Relaxed structures: R-3m RbNdS2(0001) on P-3m1 SnS2(0001)

6 cells of RbNdS2(0001) on 8 of SnS2(0001), with [1-100] along [11-20]; the film is strained by +0.8% and +0.8% in the plane and −0.6% along its normal. The learned potential PET-MAD placed the film on the substrate, for up to three pairs of terminations. DFT then relaxed up to 6 Å on each side of the interface, with the rest of the substrate held and the rest of the film rigid, and the same atoms of each slab alone.

The interface (18 Nd, 18 Rb, 100 S and 32 Sn atoms), relaxed in r2SCAN+rVV10:
168
Lattice="7.3279 0 0 0 12.6923 0 0 0 60.48" pbc="T T F"
S 1.834 1.06 7.251
S 5.498 1.06 7.251
S 0.002 4.234 7.251
S 3.666 4.234 7.251
S 1.834 7.406 7.251
S 5.498 7.406 7.251
S 0.002 10.58 7.251
S 3.666 10.58 7.251
Sn 0.002 0.003 8.715
Sn 3.666 0.003 8.715
Sn 1.834 3.176 8.715
Sn 5.498 3.176 8.715
Sn 0.002 6.349 8.715
Sn 3.666 6.349 8.715
Sn 1.834 9.522 8.715
Sn 5.498 9.522 8.715
S 0 2.118 10.179
S 3.664 2.118 10.179
S 1.832 5.291 10.179
S 5.496 5.291 10.179
S 0 8.465 10.179
S 3.664 8.465 10.179
S 1.832 11.638 10.179
S 5.496 11.638 10.179
S 1.832 1.058 13.176
S 5.496 1.058 13.176
S 0 4.231 13.176
S 3.664 4.231 13.176
S 1.832 7.404 13.176
S 5.496 7.404 13.176
S 0 10.577 13.176
S 3.664 10.577 13.176
Sn 0 0 14.64
Sn 3.664 0 14.64
Sn 1.832 3.173 14.64
Sn 5.496 3.173 14.64
Sn 0 6.346 14.64
Sn 3.664 6.346 14.64
Sn 1.832 9.519 14.64
Sn 5.496 9.519 14.64
S 0 2.115 16.103
S 3.664 2.115 16.103
S 1.832 5.288 16.103
S 5.496 5.288 16.103
S 0 8.461 16.103
S 3.664 8.461 16.103
S 1.832 11.635 16.103
S 5.496 11.635 16.103
S 1.832 1.058 19.104
S 5.496 1.058 19.104
S 0 4.231 19.104
S 3.664 4.231 19.104
S 1.832 7.404 19.104
S 5.496 7.404 19.104
S 0 10.577 19.104
S 3.664 10.577 19.104
Sn 0 0 20.568
Sn 3.664 0 20.568
Sn 1.832 3.173 20.568
Sn 5.496 3.173 20.568
Sn 0 6.346 20.568
Sn 3.664 6.346 20.568
Sn 1.832 9.519 20.568
Sn 5.496 9.519 20.568
S 0 2.115 22.031
S 3.664 2.115 22.031
S 1.832 5.288 22.031
S 5.496 5.288 22.031
S 0 8.461 22.031
S 3.664 8.461 22.031
S 1.832 11.635 22.031
S 5.496 11.635 22.031
S 1.833 1.027 25.012
S 5.486 1.054 25.024
S 3.672 4.247 24.984
S 7.321 4.224 24.973
S 1.837 7.42 25.002
S 5.494 7.441 25.012
S 7.32 10.57 25.044
S 3.663 10.594 25.052
Sn 1.838 3.162 26.41
Sn 7.325 6.334 26.422
Sn 3.669 0.011 26.511
Sn 5.483 3.188 26.452
Sn 3.677 6.363 26.457
Sn 1.833 9.514 26.488
Sn 5.485 9.532 26.52
Sn 7.317 12.69 26.478
S 3.647 2.136 27.943
S 7.326 2.145 27.913
S 1.843 5.274 27.889
S 5.511 5.294 27.932
S 0.001 8.426 27.957
S 3.649 8.453 27.978
S 1.817 11.645 27.985
S 5.507 11.645 27.994
Rb 0.97 9.791 30.943
Rb 1.068 1.273 30.952
Rb 0.794 5.563 30.994
S 5.891 1.303 33.086
S 2.134 3.431 33.06
S 5.842 5.536 33.136
S 2.131 7.65 33.055
S 5.883 9.76 33.095
S 2.163 11.874 33.063
Nd 3.432 1.306 34.501
Nd 3.398 5.537 34.515
Nd 3.426 9.761 34.503
Nd 7.045 3.413 34.583
Nd 7.045 7.655 34.591
Nd 7.057 11.881 34.57
S 0.988 1.301 36.081
S 4.593 3.414 36.069
S 0.971 5.533 36.096
S 4.591 7.653 36.075
S 0.985 9.767 36.087
S 4.605 11.883 36.059
Rb 5.843 1.303 38.344
Rb 2.179 3.418 38.344
Rb 5.843 5.534 38.344
Rb 2.179 7.649 38.344
Rb 5.843 9.765 38.344
Rb 2.179 11.88 38.344
S 3.4 1.304 40.63
S 7.064 3.419 40.63
S 3.4 5.534 40.63
S 7.064 7.65 40.63
S 3.4 9.765 40.63
S 7.064 11.881 40.63
Nd 0.958 1.303 42.139
Nd 4.622 3.418 42.139
Nd 0.958 5.533 42.139
Nd 4.622 7.649 42.139
Nd 0.958 9.764 42.139
Nd 4.622 11.88 42.139
S 5.843 1.303 43.647
S 2.179 3.418 43.647
S 5.843 5.534 43.647
S 2.179 7.649 43.647
S 5.843 9.764 43.647
S 2.179 11.88 43.647
Rb 3.4 1.303 45.933
Rb 7.064 3.418 45.933
Rb 3.4 5.534 45.933
Rb 7.064 7.649 45.933
Rb 3.4 9.765 45.933
Rb 7.064 11.88 45.933
S 0.929 1.304 48.181
S 4.645 3.419 48.183
S 0.929 5.535 48.181
S 4.645 7.65 48.183
S 0.929 9.766 48.181
S 4.645 11.881 48.183
Nd 2.194 3.418 49.706
Nd 2.194 7.648 49.706
Nd 2.194 11.879 49.706
Nd 5.821 1.3 49.776
Nd 5.821 5.531 49.776
Nd 5.821 9.761 49.776
S 3.38 1.304 51.266
S 7.091 3.417 51.315
S 3.38 5.535 51.266
S 7.091 7.648 51.315
S 3.38 9.766 51.266
S 7.091 11.879 51.315
Rb 0.978 1.298 53.291
Rb 0.978 5.529 53.291
Rb 0.978 9.76 53.291

The strained slab of R-3m RbNdS2(0001) alone (18 Nd, 18 Rb and 36 S atoms), relaxed in r2SCAN+rVV10:
72
Lattice="7.3279 0 0 0 12.6923 0 0 0 35.84" pbc="T T F"
Rb 0.914 1.306 6.862
Rb 0.914 5.536 6.862
Rb 0.913 9.767 6.862
S 2.148 3.421 8.794
S 2.148 7.651 8.793
S 2.148 11.882 8.794
S 5.866 1.305 8.851
S 5.866 5.536 8.851
S 5.866 9.767 8.851
Nd 3.425 1.305 10.292
Nd 3.425 5.536 10.292
Nd 3.425 9.766 10.292
Nd 7.04 3.421 10.369
Nd 7.04 7.651 10.369
Nd 7.04 11.882 10.369
S 0.986 1.305 11.848
S 4.592 3.421 11.834
S 0.986 5.536 11.848
S 4.592 7.651 11.834
S 0.986 9.767 11.848
S 4.592 11.882 11.834
Rb 5.843 1.304 14.127
Rb 2.179 3.419 14.127
Rb 5.843 5.535 14.127
Rb 2.179 7.65 14.127
Rb 5.843 9.765 14.127
Rb 2.179 11.881 14.127
S 3.4 1.304 16.414
S 7.064 3.42 16.414
S 3.4 5.535 16.414
S 7.064 7.65 16.414
S 3.4 9.766 16.414
S 7.064 11.881 16.414
Nd 0.957 1.303 17.922
Nd 4.621 3.419 17.922
Nd 0.957 5.534 17.922
Nd 4.621 7.649 17.922
Nd 0.957 9.765 17.922
Nd 4.621 11.88 17.922
S 5.843 1.304 19.431
S 2.179 3.419 19.431
S 5.843 5.534 19.431
S 2.179 7.65 19.431
S 5.843 9.765 19.431
S 2.179 11.881 19.431
Rb 3.4 1.304 21.716
Rb 7.064 3.419 21.716
Rb 3.4 5.535 21.716
Rb 7.064 7.65 21.716
Rb 3.4 9.765 21.716
Rb 7.064 11.881 21.716
S 0.929 1.305 23.965
S 4.645 3.42 23.967
S 0.929 5.536 23.965
S 4.645 7.651 23.967
S 0.929 9.767 23.965
S 4.645 11.882 23.967
Nd 2.193 3.418 25.49
Nd 2.193 7.649 25.49
Nd 2.193 11.88 25.49
Nd 5.821 1.301 25.559
Nd 5.821 5.531 25.559
Nd 5.821 9.762 25.559
S 3.379 1.305 27.05
S 3.379 5.535 27.05
S 3.379 9.766 27.05
S 7.091 3.418 27.098
S 7.091 7.649 27.098
S 7.091 11.88 27.098
Rb 0.977 1.299 29.074
Rb 0.977 5.53 29.074
Rb 0.977 9.76 29.074
